Relaxed structures from a DFT study of the aqueous equilibrium [TiO(H2O)5]²⁺ + C6H6O2 ⇌ [Ti(C6H5O2)(OH)(H2O)4]²⁺ + H2O; ligand, in any protonation state: catecholate

They can include metastable forms and fragments. Learned potentials proposed many of the starting structures.

A dissolved species with 12 outer waters (6 C, 38 H, 19 O and 1 Ti atoms, charge +2, singlet), relaxed in B3LYP-D4 in a continuum of water:
64
pbc="F F F"
Ti 0.154 -0.354 0.801
O -1.167 -2.4 -1.681
C -0.851 -3.532 -0.984
C -1.133 -4.813 -1.465
C -0.792 -5.942 -0.712
C -0.164 -5.796 0.529
C 0.125 -4.52 1.016
C -0.213 -3.381 0.271
O 0.082 -2.16 0.753
H -1.624 -4.917 -2.435
H -1.02 -6.936 -1.102
H 0.104 -6.675 1.12
H 0.617 -4.379 1.98
O 1.761 -0.027 1.448
O -1.953 -0.41 0.062
O -0.715 -0.095 2.619
O 0.666 -0.442 -1.228
O -0.125 1.666 0.413
H -1.59 -2.582 -2.569
H 2.12 0.809 1.901
H -2.238 0.414 -0.414
H -1.975 -1.123 -0.614
H -1.692 -0.282 2.716
H -0.477 0.733 3.138
H 0.107 -1.114 -1.683
H 0.672 0.398 -1.782
H -0.818 1.925 -0.241
H 0.68 2.257 0.269
O -2.277 -2.702 -4.061
H -1.731 -2.368 -4.791
H -3.129 -2.247 -4.156
O 0.039 2.065 3.923
H -0.559 2.82 3.808
H 0.099 1.912 4.902
O 0.282 1.511 6.566
H 0.421 2.284 7.136
H -0.507 1.079 6.93
O 1.345 5.704 -0.788
H 0.385 5.844 -0.829
H 1.67 6.418 -0.216
O -2.22 1.861 -1.308
H -2.982 2.458 -1.328
H -2.089 1.519 -2.231
O 3.437 1.92 -1.873
H 3.602 0.958 -1.699
H 4.232 2.266 -2.304
O -1.613 0.745 -3.716
H -0.655 0.917 -3.629
H -1.703 -0.219 -3.639
O 2.497 2.183 2.604
H 2.374 2.731 1.794
H 1.663 2.286 3.117
O -3.275 -0.766 2.481
H -3.937 -0.088 2.689
H -3.12 -0.69 1.515
O 0.86 1.718 -2.732
H 0.421 2.466 -2.297
H 1.826 1.877 -2.596
O 1.985 3.193 0.106
H 2.576 2.797 -0.577
H 1.767 4.105 -0.204
O 3.499 -0.754 -1.337
H 2.522 -0.823 -1.295
H 3.756 -1.301 -2.095

A dissolved species with 12 outer waters (6 C, 38 H, 19 O and 1 Ti atoms, charge +2, singlet), relaxed in B3LYP-D4 in a continuum of water:
64
pbc="F F F"
Ti 0.537 -0.591 1.099
O -0.848 -2.29 -1.551
C -0.503 -3.503 -1.035
C -0.814 -4.707 -1.671
C -0.442 -5.926 -1.093
C 0.241 -5.949 0.127
C 0.557 -4.749 0.769
C 0.192 -3.522 0.198
O 0.516 -2.372 0.821
H -1.35 -4.678 -2.622
H -0.692 -6.86 -1.602
H 0.531 -6.899 0.581
H 1.095 -4.738 1.719
O 2.226 -0.257 1.603
O -1.514 -0.529 0.475
O -0.225 -0.576 2.971
O 0.948 -0.366 -0.95
O 0.262 1.474 1.057
H -1.202 -2.31 -2.495
H 2.615 0.653 1.554
H -1.86 0.37 0.211
H -1.617 -1.118 -0.303
H -1.189 -0.314 3.125
H 0.333 -0.079 3.641
H 0.399 -1.016 -1.448
H 0.808 0.538 -1.372
H -0.474 1.878 0.538
H 1.102 2.012 0.995
O 3.617 4.417 2.646
H 4.062 4.102 3.449
H 2.893 4.976 2.973
O -3.582 2.452 2.204
H -3.347 3.255 2.698
H -4.55 2.475 2.138
O 3.718 -0.418 -1.527
H 2.768 -0.559 -1.327
H 3.864 -0.864 -2.376
O -1.606 -1.914 -4
H -1.487 -0.927 -3.983
H -2.542 -2.06 -4.205
O 2.718 2.37 1.063
H 3.054 3.113 1.619
H 3.079 2.479 0.153
O -2.688 0.132 3.493
H -3.322 -0.563 3.256
H -3.008 0.941 3.028
O 3.406 2.286 -1.601
H 4.076 2.785 -2.091
H 3.662 1.329 -1.664
O -1.204 0.779 -3.877
H -1.959 1.253 -3.465
H -0.426 1.1 -3.379
O -3.245 2.217 -2.569
H -4.128 1.815 -2.603
H -3.364 3.11 -2.931
O -2.103 1.993 -0.068
H -2.725 2.271 0.642
H -2.536 2.154 -0.939
O 1.303 0.732 4.689
H 1.054 1.669 4.73
H 2.197 0.735 4.31
O 0.759 1.959 -2.145
H 0.253 2.607 -1.63
H 1.709 2.224 -2.053

A dissolved species with 12 outer waters (6 C, 38 H, 19 O and 1 Ti atoms, charge +2, singlet), relaxed in B3LYP-D4 in a continuum of water:
64
pbc="F F F"
Ti 0.09 1.779 0.884
O -0.386 -0.704 0.811
C 0.291 -1.709 1.442
C -0.183 -2.317 2.606
C 0.567 -3.316 3.238
C 1.802 -3.699 2.71
C 2.286 -3.095 1.542
C 1.53 -2.107 0.904
O 1.946 -1.479 -0.237
H -1.144 -1.995 3.011
H 0.185 -3.785 4.148
H 2.397 -4.472 3.201
H 3.245 -3.392 1.114
O -1.687 1.788 1.8
O 0.927 1.194 2.709
O 0.339 3.388 0.853
O -0.793 1.505 -0.974
O 1.85 1.183 0.05
H -1.356 -0.917 0.661
H 2.813 -1.834 -0.595
H -2.129 2.656 2.046
H -2.234 1.025 2.164
H 0.326 0.731 3.315
H 1.807 0.702 2.746
H -0.46 0.69 -1.471
H -1.798 1.463 -0.992
H 1.971 0.209 -0.095
H 2.185 1.664 -0.768
O 4.231 -2.291 -1.275
H 4.113 -2.993 -1.936
H 4.65 -1.562 -1.761
O -3.406 1.221 -1.047
H -3.671 0.858 -1.935
H -4.023 1.936 -0.831
O 2.007 0.311 -3.945
H 2.749 -0.305 -4.042
H 2.345 1.036 -3.371
O 2.559 2.376 -2.174
H 3.331 2.964 -2.193
H 1.765 2.94 -2.38
O 0.124 -0.628 -2.217
H 0.762 -0.344 -2.921
H 0.689 -1.021 -1.518
O -2.888 -1.203 0.183
H -3.177 -0.32 -0.146
H -2.725 -1.711 -0.644
O 0.191 3.595 -2.566
H -0.14 3.499 -3.472
H -0.275 2.901 -2.048
O 3.2 -0.103 2.919
H 3.058 -1.026 2.645
H 3.873 0.234 2.306
O -3.91 -0.116 -3.325
H -3.3 -0.861 -3.1
H -3.554 0.268 -4.141
O -3.23 -0.111 2.742
H -2.882 -0.553 3.532
H -3.214 -0.788 2.036
O -2.856 4.051 2.428
H -2.445 4.47 3.201
H -2.758 4.703 1.715
O -2.192 -2.045 -2.369
H -2.089 -2.92 -2.77
H -1.3 -1.617 -2.404

A dissolved species with 12 outer waters (6 C, 38 H, 19 O and 1 Ti atoms, charge +2, singlet), relaxed in B3LYP-D4 in a continuum of water:
64
pbc="F F F"
Ti -0.544 0.84 0.332
O -1.096 -1.551 0.978
C -0.452 -2.179 2.019
C -1.082 -2.252 3.262
C -0.42 -2.819 4.357
C 0.876 -3.317 4.199
C 1.513 -3.241 2.956
C 0.861 -2.661 1.862
O 1.457 -2.538 0.638
H -2.095 -1.856 3.355
H -0.921 -2.874 5.326
H 1.401 -3.767 5.045
H 2.528 -3.624 2.826
O -2.115 1.197 1.516
O 0.632 0.74 2.06
O -0.098 2.332 -0.159
O -1.862 0.339 -1.169
O 0.907 -0.225 -0.623
H -1.076 -2.092 0.139
H 2.453 -2.5 0.739
H -2.466 2.133 1.614
H -2.874 0.538 1.656
H 0.389 0.084 2.736
H 1.63 0.673 1.93
H -1.459 -0.062 -1.997
H -2.626 -0.26 -0.949
H 1.124 -1.114 -0.233
H 1.768 0.226 -0.864
O -1.365 -2.863 -1.313
H -1.012 -3.754 -1.453
H -1.042 -2.308 -2.061
O 3.232 0.947 -1.081
H 3.249 1.843 -1.521
H 3.899 0.408 -1.534
O 4.025 -2.065 1.034
H 4.56 -2.008 0.227
H 3.865 -1.13 1.302
O 3.221 0.551 1.6
H 3.783 1.144 2.122
H 3.32 0.836 0.656
O -3.737 -1.549 -0.737
H -4.458 -1.624 -1.381
H -3.087 -2.251 -0.966
O -3.027 3.651 1.747
H -2.818 4.167 0.952
H -2.595 4.131 2.472
O 3.163 3.324 -2.315
H 3.292 4.081 -1.723
H 2.199 3.328 -2.541
O 0.533 2.905 -2.805
H 0.202 2.753 -1.893
H -0.136 3.466 -3.264
O 1.354 0.513 -3.848
H 2.093 0.275 -3.266
H 1.049 1.391 -3.507
O -4.051 -0.519 1.793
H -4.918 -0.088 1.851
H -4.042 -0.97 0.916
O -0.811 -0.946 -3.226
H -1.358 -0.994 -4.025
H 0.025 -0.469 -3.492
O -1.28 4.452 -4.18
H -1.587 5.232 -3.691
H -2.092 3.969 -4.399
